Relaxed point defects in PtSnS4SbCl3 (P-1)

Each is one defect in a periodic cell, named by the atoms that it adds and removes. Nearby atoms may have rearranged, and its site needn't be the most stable one. Unless it was free, the lattice is the bulk crystal's, which may come from another functional.

Ga in place of one Sn atom (Cl48GaPt16S64Sb16Sn15, charge -1), relaxed in r2SCAN+rVV10:
160
Lattice="-10.7796 1.9893 11.2209 -3.635 -14.1997 -8.678 3.6739 -10.2705 13.4101" pbc="T T T"
S -3.633 -14.825 -7.232
Cl -2.448 -9.9 -5.127
Cl -6.462 -12.648 -4.493
Sb -3.617 -12.215 -3.45
Sb -7.207 -14.195 -2.803
Cl -4.789 -10.421 -2.323
Cl -1.649 -11.721 -2.117
Cl -4.359 -13.775 -1.76
S -3.604 -5.455 -0.223
S -5.428 -8.267 0.246
S -1.828 -8.306 0.205
Sn 0.002 -3.033 0.588
S -7.201 -11.575 1
S -3.614 -11.576 0.971
S -10.836 -11.56 1.057
Pt -5.408 -6.098 1.248
Pt -1.794 -6.114 1.204
S -5.418 -14.424 1.432
S -1.797 -14.399 1.382
S -9.015 -14.381 1.466
Sn -3.608 -9.171 1.825
Sn -7.232 -9.165 1.854
S -3.581 -17.707 2.144
S -5.369 -3.909 2.245
S -1.779 -3.948 2.206
Pt -5.396 -12.237 2.433
Pt -1.787 -12.234 2.384
Pt -12.624 -12.195 2.517
Pt -9.01 -12.211 2.468
S -1.736 -20.574 2.601
S 0.033 -6.772 2.619
S -7.185 -6.761 2.711
S -3.596 -6.759 2.676
Sn -3.573 -15.308 3
Sn 0.02 -15.32 2.972
Sn -10.81 -15.255 3.074
Sn -7.194 -15.282 3.051
S -5.39 -10.068 3.434
S -1.759 -10.042 3.385
S -12.659 -10.025 3.497
S -8.995 -10.026 3.467
Pt -1.761 -18.386 3.579
Pt -5.38 -18.337 3.618
S -3.566 -12.893 3.846
S 0.022 -12.894 3.813
S -10.784 -12.864 3.935
S -7.197 -12.873 3.904
Ga 0.035 -21.413 4.14
Sn -3.494 -21.405 4.191
S -1.756 -16.201 4.582
S -5.355 -16.147 4.621
Cl -5.543 -0.505 4.561
S -8.983 -16.174 4.658
Cl -2.405 -1.808 4.769
S 0.051 -19.103 4.964
S -3.574 -18.997 5.045
S -7.165 -18.996 5.077
Cl 0.78 -4.571 5.344
Cl -6.436 -4.553 5.427
S -1.668 -22.243 5.722
Cl -1.928 -6.63 5.71
Cl -9.146 -6.618 5.792
Cl 1.212 -7.929 5.913
Cl -6.007 -7.916 6.001
Sb -3.58 -4.125 6.47
Cl -2.823 -10.685 6.571
Sb -10.806 -4.118 6.556
Cl -10.032 -10.67 6.659
Cl -5.532 -12.744 6.935
Cl -12.745 -12.73 7.019
Sb 0.043 -6.128 7.034
Cl -2.397 -14.046 7.139
Sb -7.18 -6.111 7.111
Cl -9.607 -14.031 7.227
Sb 0.038 -10.253 7.611
Cl -4.751 -2.324 7.582
Cl 0.801 -16.811 7.703
Sb -7.184 -10.244 7.694
Cl -6.419 -16.794 7.799
Cl -1.613 -3.625 7.79
Cl -8.833 -3.613 7.873
Cl -1.919 -18.866 8.077
Cl -9.13 -18.857 8.163
Cl -11.541 -5.675 8.244
Cl -4.326 -5.684 8.153
Sb -10.778 -12.23 8.34
Sb -3.56 -12.245 8.256
Cl -5.988 -20.152 8.364
Cl -1.136 -8.451 8.722
Sb -3.567 -16.372 8.839
Cl -8.349 -8.438 8.81
Sb -10.782 -16.357 8.931
Cl 2.001 -9.758 8.938
Cl -5.215 -9.741 9.016
Cl -0.711 -11.814 9.292
Sb 0.056 -18.367 9.387
Cl -7.923 -11.8 9.382
Sb -7.161 -18.355 9.486
Cl -4.739 -14.564 9.95
Cl -11.953 -14.552 10.041
Cl -8.812 -15.852 10.248
Cl -1.599 -15.858 10.156
S -9.012 -0.2 10.188
Cl -4.311 -17.923 10.53
Cl -11.529 -17.91 10.615
S -7.165 -3.477 10.909
S -3.575 -3.484 10.874
S -10.794 -3.463 10.965
Cl -8.322 -20.672 11.179
S -5.378 -6.33 11.334
S -1.743 -6.305 11.3
Cl -5.188 -21.978 11.377
S -8.976 -6.287 11.38
S -3.545 -9.609 12.043
S 0.046 -9.606 12.013
S -10.764 -9.599 12.136
S -7.175 -9.598 12.103
Pt -5.353 -4.142 12.336
S 1.861 -12.417 12.42
Pt -8.967 -4.115 12.379
S -1.77 -12.457 12.468
S -5.366 -12.42 12.517
S -8.991 -12.45 12.563
Sn -3.519 -7.2 12.898
Sn -10.764 -7.188 12.987
Sn -7.145 -7.193 12.957
S -3.559 -15.72 13.242
S -10.774 -15.734 13.337
S -7.148 -15.73 13.274
Pt 1.883 -10.232 13.422
S -8.939 -1.93 13.381
Pt -5.346 -10.252 13.515
Pt -1.732 -10.268 13.472
Pt -8.955 -10.264 13.565
S -5.39 -18.569 13.711
S -9.028 -18.562 13.776
S -7.158 -4.782 13.807
Sn 0.081 -13.303 14.029
Sn -7.155 -13.331 14.131
Sn -3.54 -13.317 14.095
S -5.308 -8.064 14.519
S -1.705 -8.1 14.467
S -8.938 -8.092 14.565
Pt -5.344 -16.384 14.709
Pt -8.961 -16.391 14.752
S -3.54 -10.908 14.947
S 0.091 -10.911 14.89
S -7.127 -10.916 14.977
Sn -7.222 -19.429 15.323
S -5.323 -14.212 15.709
S -8.923 -14.182 15.752
S -7.143 -17.021 16.178
Cl -6.383 -8.702 17.704
Cl -9.091 -10.76 18.069
Cl -5.96 -12.063 18.274
Sb -3.527 -8.275 18.738
Sb -7.124 -10.257 19.394
Cl -4.267 -9.838 20.42
Cl -8.3 -12.586 21.08
S -7.109 -7.539 23.204

Ga in place of one Sn atom (Cl48GaPt16S64Sb16Sn15, charge +1), relaxed in r2SCAN+rVV10:
160
Lattice="-10.7796 1.9893 11.2209 -3.635 -14.1997 -8.678 3.6739 -10.2705 13.4101" pbc="T T T"
Cl -2.425 -9.903 -5.112
Cl -6.47 -12.61 -4.504
Sb -3.604 -12.213 -3.418
Sb -7.205 -14.193 -2.833
Cl -4.772 -10.408 -2.308
Cl -1.638 -11.734 -2.086
Cl -4.373 -13.781 -1.75
S -3.613 -5.471 -0.224
S -1.845 -8.35 0.192
S -5.433 -8.284 0.256
Sn -3.591 -3.057 0.657
S -7.261 -11.57 1.039
S -3.647 -11.596 0.981
S -10.935 -11.552 1.129
Pt -1.802 -6.161 1.189
Pt -5.41 -6.113 1.25
S -5.457 -14.423 1.437
S -1.813 -14.417 1.36
S -9.046 -14.372 1.505
S 0.005 -0.838 1.492
Sn -3.606 -9.193 1.829
Sn -7.196 -9.171 1.885
S -3.599 -17.715 2.095
S -1.76 -3.993 2.181
S -5.37 -3.928 2.263
Pt -1.798 -12.255 2.371
Pt -5.431 -12.243 2.448
S -1.795 -20.616 2.532
Pt -9.075 -12.204 2.508
Pt -12.708 -12.253 2.595
S 0.028 -6.813 2.6
S -7.201 -6.769 2.706
S -3.598 -6.779 2.671
Sn -3.589 -15.315 2.969
Sn -7.211 -15.278 3.068
S -1.763 -10.07 3.375
Pt -1.774 -18.417 3.51
S -5.411 -10.083 3.461
S -9.107 -10.006 3.464
Pt -5.399 -18.346 3.572
S -13.242 -10.197 3.719
S -3.584 -12.91 3.834
S 0.018 -12.927 3.79
S -7.246 -12.863 3.921
S -10.843 -12.879 3.994
S -1.761 -16.258 4.529
Cl -5.55 -0.499 4.539
S -5.35 -16.186 4.603
S -8.988 -16.2 4.673
Cl -2.403 -1.801 4.736
S 0.05 -19.176 4.868
S -3.56 -19.059 4.981
S -7.157 -19.009 5.062
Cl 0.785 -4.58 5.317
Cl -6.453 -4.545 5.421
Cl -1.951 -6.627 5.689
Cl -9.168 -6.615 5.776
S -0.975 -22.389 5.923
Cl 1.187 -7.951 5.885
Cl -6.013 -7.913 5.983
Cl -2.794 -10.68 6.545
Sb -3.596 -4.114 6.47
Sb -10.81 -4.112 6.574
Cl -10.026 -10.673 6.664
Cl -5.51 -12.749 6.893
Cl -12.743 -12.739 7.032
Sb 0.03 -6.137 6.994
Cl -2.354 -14.046 7.095
Sb -7.195 -6.116 7.095
Cl -9.6 -14.047 7.221
Sb 0.051 -10.262 7.622
Cl -4.751 -2.295 7.577
Cl 0.814 -16.829 7.664
Sb -7.156 -10.247 7.705
Cl -6.406 -16.797 7.768
Cl -1.619 -3.628 7.781
Cl -8.84 -3.604 7.893
Cl -1.903 -18.876 8.04
Cl -9.119 -18.862 8.128
Sb -3.538 -12.254 8.213
Cl -11.552 -5.681 8.246
Cl -4.349 -5.668 8.154
Cl -5.98 -20.17 8.341
Sb -10.764 -12.242 8.341
Cl -1.12 -8.456 8.735
Sb -3.544 -16.356 8.812
Cl -8.33 -8.446 8.814
Sb -10.775 -16.37 8.925
Cl 2.027 -9.752 8.929
Cl -5.183 -9.752 9.021
Cl -0.696 -11.807 9.318
Sb -7.148 -18.36 9.446
Sb 0.055 -18.359 9.368
Cl -7.901 -11.816 9.377
Cl -4.722 -14.561 9.93
Cl -11.945 -14.57 10.042
Cl -1.578 -15.851 10.136
Cl -8.803 -15.874 10.243
S -8.983 -0.196 10.182
Cl -4.289 -17.924 10.483
Cl -11.522 -17.948 10.594
S -10.801 -3.554 10.92
S -7.164 -3.499 10.903
S -3.597 -3.477 10.869
Cl -8.334 -20.675 11.172
S -1.856 -6.289 11.165
S -5.39 -6.353 11.336
Cl -5.201 -21.98 11.409
S -8.975 -6.334 11.363
Sn -10.78 -1.171 11.731
Sn -7.18 -1.089 11.786
S -10.766 -9.632 12.126
S -7.154 -9.62 12.106
S -3.493 -9.609 12.069
S 0.148 -9.601 12.076
Pt -5.363 -4.163 12.336
S 1.828 -12.392 12.416
Pt -8.97 -4.167 12.357
S -8.981 -12.469 12.54
S -5.335 -12.423 12.516
S -1.742 -12.443 12.508
Sn -0.079 -7.169 12.621
Sn -3.57 -7.208 12.91
Sn -10.77 -7.223 12.969
Sn -7.165 -7.219 12.958
S -7.133 -15.739 13.228
S -3.55 -15.715 13.239
S -10.78 -15.752 13.278
S -8.966 -1.98 13.354
Pt -5.319 -10.261 13.521
Pt -1.67 -10.254 13.503
Pt 1.978 -10.275 13.504
S -5.301 -18.567 13.602
Pt -8.951 -10.286 13.553
S -8.989 -18.591 13.703
S -7.169 -4.804 13.799
Sn -10.762 -13.346 14.148
Sn -7.145 -13.34 14.1
Sn -3.53 -13.314 14.111
S -5.298 -8.078 14.535
S -1.607 -8.074 14.453
S -8.944 -8.122 14.559
Pt -8.958 -16.417 14.682
Pt -5.335 -16.389 14.673
S 0.151 -10.912 14.944
S -7.114 -10.935 14.964
S -3.499 -10.895 14.952
Ga -10.761 -19.399 15.059
Sn -7.056 -19.392 15.104
S -8.926 -14.237 15.699
S -5.334 -14.245 15.699
S -7.171 -17.077 16.122
Cl -6.369 -8.709 17.69
Cl -9.092 -10.766 18.048
Cl -5.95 -12.075 18.255
Sb -3.523 -8.28 18.747
Sb -7.12 -10.271 19.368
Cl -4.269 -9.839 20.428
Cl -8.316 -12.579 21.096
S -7.103 -7.604 23.17
